Relaxed structures from a DFT study of the reaction O-MoOCl3* + H2O → O-MoOCl2(OH)* + HCl (co-reactant's ligand exchange; following O-H* + MoOCl4 → O-MoOCl3* + HCl; the grafted Mo is bonded to one O of the surface) on α-cristobalite SiO2(101) with 4.9 single silanols per nm²

They can include metastable forms and reference structures, such as a clean host or a free molecule. Learned potentials proposed many of the starting structures, and made any amorphous part.

A slab (Cl2H16MoO66Si32), relaxed in r2SCAN+rVV10 with the first 40 atoms held:
117
Lattice="12.8567 0 0 -2.0524 12.6918 0 0 0 25" pbc="T T F"
H 7.08 2.814 6
H 3.353 5.987 6
H -0.375 9.16 6
H 8.755 12.333 6
H 1.73 0.184 6.474
H 10.859 3.357 6.474
H 7.132 6.53 6.474
H 3.405 9.703 6.474
O 5.86 1.102 7.332
O 2.133 4.275 7.332
O 11.262 7.448 7.332
O 7.535 10.621 7.332
Si 6.589 2.542 7.355
Si 2.862 5.715 7.355
Si -0.866 8.888 7.355
Si 8.264 12.061 7.355
Si 2.254 0.295 7.843
O 9.267 0.518 7.774
Si 11.383 3.467 7.843
O 5.539 3.691 7.774
Si 7.656 6.64 7.843
O 1.812 6.864 7.774
Si 3.929 9.813 7.843
O 10.941 10.037 7.774
O 0 2.816 7.898
O 9.129 5.989 7.898
O 5.402 9.162 7.898
O 1.675 12.335 7.898
Si 5.232 0.017 8.345
O 2.383 1.84 8.29
Si 1.505 3.19 8.345
O 11.512 5.013 8.29
Si 10.634 6.363 8.345
O 7.785 8.186 8.29
Si 6.907 9.536 8.345
O 4.058 11.358 8.29
O 7.806 2.577 8.414
O 4.078 5.75 8.414
O 0.351 8.923 8.414
O 9.481 12.096 8.414
Si 1.65 8.067 8.85
Si 9.1 1.718 8.85
O 10.409 2.669 8.866
Si 5.381 4.895 8.851
O 6.682 5.849 8.863
O 2.953 9.02 8.864
Si 10.777 11.237 8.854
O -0.775 12.193 8.864
O 5.245 0.642 9.836
O 1.503 3.803 9.837
O 10.689 6.998 9.826
O 6.958 10.178 9.82
O 8.852 1.148 10.337
O 1.457 7.495 10.349
O 10.579 10.654 10.347
O 5.207 4.343 10.36
O 5.528 8.5 11.232
Si 4.639 0.391 11.307
Si 0.915 3.558 11.316
O 9.31 5.289 11.251
Si 10.054 6.726 11.277
Si 6.32 9.912 11.271
O 1.784 11.678 11.308
O 0.187 2.123 11.397
O 9.011 7.902 11.626
O 5.299 11.106 11.623
O 3.63 1.596 11.689
O -0.117 4.747 11.686
Si 9.432 1.288 11.843
O 10.899 0.623 11.889
Si 5.756 4.538 11.873
Si 2.005 7.679 11.861
Si 11.102 10.811 11.872
O 3.475 7.04 12.023
O -0.275 10.183 12.026
O 7.223 3.901 12.053
O 9.58 2.842 12.27
O 5.869 6.094 12.299
O 2.125 9.234 12.28
O -1.638 12.363 12.308
O 5.825 0.402 12.404
Si 12.38 1.024 12.398
O 2.14 3.65 12.37
Si 8.774 4.231 12.361
O 11.224 6.754 12.4
Si 5.002 7.454 12.356
O 7.487 9.904 12.387
Si 1.247 10.587 12.384
O 8.429 0.505 12.841
Si 3.447 2.786 12.763
O 4.733 3.75 12.844
Si -0.301 5.928 12.776
O 0.99 6.884 12.84
Si 8.797 9.034 12.77
O 10.091 9.996 12.836
Si 5.088 12.226 12.775
O 9.074 4.832 13.847
O 5.229 8.087 13.837
O 12.257 1.56 13.905
O 1.469 11.138 13.896
H 4.913 8.982 14.015
H 8.751 5.715 14.061
O 3.174 2.149 14.235
O 8.556 8.288 14.194
O 4.858 11.446 14.184
H 1.035 11.945 14.185
H 0.045 2.143 14.335
O -0.477 5.286 14.28
H 11.475 5.014 14.491
H 7.654 8.329 14.529
H 4.035 11.629 14.647
H 0.602 4.183 14.966
O 1.045 3.322 15.203
Mo 2.699 2.874 15.934
O 3.65 4.226 16.006
Cl 3.865 1.017 16.711
Cl 1.74 2.92 18.03
